Relaxed structures: Ama2 Sr2GeSe4(100) on I-42d CuGaS2(110)

2 cells of Sr2GeSe4(100) on 2 of CuGaS2(110), with [001] along [1-10]; the film is strained by +0.9% and −0.9% in the plane and +0.1% along its normal. The learned potential PET-MAD placed the film on the substrate, for up to three pairs of terminations. DFT then relaxed up to 6 Å on each side of the interface, with the rest of the substrate held and the rest of the film rigid, and the same atoms of each slab alone.

The interface (24 Cu, 24 Ga, 8 Ge, 48 S, 32 Se and 16 Sr atoms), relaxed in r2SCAN+rVV10:
152
Lattice="4.3727 6.0972 0 -8.5019 6.0972 0 0 0 56" pbc="T T F"
S -3.189 2.337 6.939
S -5.254 8.434 6.939
S -7.486 5.406 7.264
S -1.048 5.406 7.264
Cu -1.369 3.237 7.793
Ga -5.573 6.471 7.784
Ga 0.864 6.471 7.784
Cu -3.434 9.334 7.793
Cu -6.149 8.968 8.961
Cu 0.289 8.968 8.961
S -4.242 5.25 9.139
S 2.195 5.25 9.139
Ga -2.126 6.092 9.136
Ga 4.312 6.092 9.136
S 0.088 2.283 9.172
S -1.976 8.38 9.172
S -3.174 2.287 11.005
Ga -1.013 3.061 11.015
S -7.455 5.346 11.023
S -1.018 5.346 11.023
Cu -5.294 6.093 11.001
Cu 1.143 6.093 11.001
S -5.239 8.384 11.005
Ga -3.078 9.158 11.015
Cu 0 0 12.892
S 0.029 2.285 12.893
Ga -4.251 3.049 12.892
Ga 2.186 3.049 12.892
S -4.22 5.337 12.89
S 2.218 5.337 12.89
Cu -2.065 6.097 12.892
S -2.035 8.382 12.893
S -3.187 2.288 14.769
Cu -1.032 3.049 14.767
S -1.003 5.334 14.765
Ga -5.283 6.097 14.767
Ga 1.154 6.097 14.767
S -5.252 8.385 14.769
Cu -3.097 9.146 14.767
S -3.067 11.431 14.765
Ga 0 0 16.643
S 0.031 2.288 16.641
Cu -4.251 3.049 16.643
Cu 2.186 3.049 16.643
S -4.221 5.334 16.645
S 2.216 5.334 16.645
Ga -2.065 6.097 16.643
S -2.033 8.385 16.641
Ga -1.032 3.049 18.519
S -7.438 5.337 18.521
S -1.001 5.337 18.521
Cu -5.283 6.097 18.519
Cu 1.154 6.097 18.519
S -5.254 8.382 18.517
S 1.183 8.382 18.517
Ga -3.097 9.146 18.519
Cu 0 0 20.395
S 0.029 2.285 20.396
Ga -4.251 3.049 20.395
Ga 2.186 3.049 20.395
S -4.22 5.337 20.393
S 2.218 5.337 20.393
Cu -2.065 6.097 20.395
S -2.035 8.382 20.396
S -3.187 2.288 22.272
Cu -1.032 3.049 22.27
S -1.003 5.334 22.269
Ga -5.283 6.097 22.27
Ga 1.154 6.097 22.27
S -5.252 8.385 22.272
Cu -3.097 9.146 22.27
S -3.067 11.431 22.269
Ga -0.017 0.036 24.112
S 0.03 2.314 24.126
Cu -4.252 3.069 24.144
S -2.018 8.373 24.093
S -4.21 5.346 24.176
S 2.215 5.332 24.17
Ga -2.042 6.088 24.151
Cu -6.308 9.141 24.169
Ga -3.149 9.084 25.924
Ga -1.047 3.075 26.014
S -7.365 5.3 25.958
S -0.954 5.367 26.047
S 1.176 8.369 25.995
S -5.296 8.328 26.051
Cu -5.138 6.037 26.202
Cu 1.317 6.076 26.19
Cu 3.886 6.31 27.159
Cu -2.575 6.126 27.41
S -2.127 8.322 27.818
S -0.062 2.298 27.887
Ga 2.064 3.112 27.886
Ga 0.068 9.052 27.88
S -4.398 5.203 28.225
S 2.214 5.315 28.152
Sr -2.937 10.848 29.146
Se 1.23 8.183 29.81
Se -5.269 8.612 29.989
Se -0.15 1.389 31.16
Se -0.026 4.836 31.349
Se -2.402 7.767 31.277
Sr -3.069 4.773 31.357
Ge -0.167 7.204 31.497
Ge -6.411 7.365 31.724
Se -6.022 5.044 31.835
Sr 2.826 5.013 32.129
Se 0.834 8.13 33.455
Se -5.769 8.451 33.69
Sr -0.422 2.946 33.946
Sr -2.308 9.049 34.056
Se -2.011 5.711 34.709
Se -4.076 11.809 34.709
Se -1.718 2.452 36.658
Se -5.066 4.103 36.657
Se 1.372 4.103 36.657
Ge -2.754 4.592 36.657
Sr -6.335 6.982 36.659
Sr 0.102 6.982 36.659
Se -3.783 8.55 36.658
Ge -4.818 10.689 36.657
Se -2.012 5.71 38.607
Se -4.076 11.807 38.607
Sr -0.246 3.091 39.235
Sr -2.311 9.189 39.235
Se -5.704 8.359 39.862
Se 0.733 8.359 39.862
Se -0.383 1.493 41.811
Sr -3.114 4.671 41.807
Sr 3.323 4.671 41.807
Se -6.247 4.952 41.811
Se 0.191 4.952 41.811
Ge -6.525 7.298 41.812
Ge -0.088 7.298 41.812
Se -2.448 7.59 41.811
Se -5.705 8.362 43.759
Se 0.733 8.362 43.759
Sr -0.233 3.096 44.382
Sr -2.388 9.13 44.455
Se -2.117 5.652 44.941
Se -4.026 11.753 44.939
Sr -6.017 6.876 46.544
Se -1.784 2.295 46.842
Sr -0.088 7.017 46.787
Ge -2.758 4.469 46.912
Se 1.538 4.252 46.953
Ge -4.604 10.778 47.025
Se -5.041 4.022 47.051
Se -3.673 8.639 47.269
Se -1.866 5.506 48.838
Se -8.14 6.06 48.761
Sr -0.126 2.994 49.08

The strained slab of Ama2 Sr2GeSe4(100) alone (8 Ge, 32 Se and 16 Sr atoms), relaxed in r2SCAN+rVV10:
56
Lattice="4.3727 6.0972 0 -8.5019 6.0972 0 0 0 33.6" pbc="T T F"
Sr -2.439 9.248 6.941
Se 0.48 8.408 7.191
Se -5.473 8.757 7.271
Se -0.343 1.618 8.754
Se 0.094 4.93 8.974
Ge -6.519 7.523 9.008
Se -6.156 5.141 9.081
Ge -0.225 7.243 9.123
Sr -3.028 4.481 9.222
Se -2.599 7.467 9.194
Sr 3.116 4.922 9.475
Se 0.703 8.233 11.092
Se -5.779 8.383 11.098
Sr -0.293 3.001 11.571
Sr -2.319 9.206 11.643
Se -2.021 5.703 12.269
Se -4.085 11.8 12.269
Se -1.728 2.444 14.218
Se -5.075 4.095 14.218
Se 1.362 4.095 14.218
Ge -2.764 4.583 14.217
Sr -6.345 6.973 14.22
Sr 0.093 6.973 14.22
Se -3.793 8.541 14.218
Ge -4.828 10.681 14.217
Se -2.022 5.701 16.168
Se -4.086 11.799 16.168
Sr -0.256 3.083 16.795
Sr -2.321 9.18 16.795
Se -5.714 8.35 17.422
Se 0.723 8.35 17.422
Se -0.393 1.484 19.372
Sr -3.124 4.663 19.368
Sr 3.313 4.663 19.368
Se -6.256 4.943 19.371
Se 0.181 4.943 19.371
Ge -6.535 7.29 19.372
Ge -0.098 7.29 19.372
Se -2.457 7.581 19.372
Se -5.714 8.354 21.319
Se 0.723 8.354 21.319
Sr -0.243 3.087 21.943
Sr -2.398 9.122 22.015
Se -2.127 5.644 22.502
Se -4.036 11.744 22.499
Sr -6.027 6.868 24.105
Sr -0.097 7.008 24.348
Se -1.794 2.287 24.402
Se 1.528 4.243 24.514
Ge -2.768 4.461 24.472
Se -5.051 4.013 24.612
Ge -4.614 10.77 24.585
Se -3.683 8.63 24.829
Se -8.149 6.052 26.321
Se -1.876 5.498 26.399
Sr -0.135 2.986 26.64
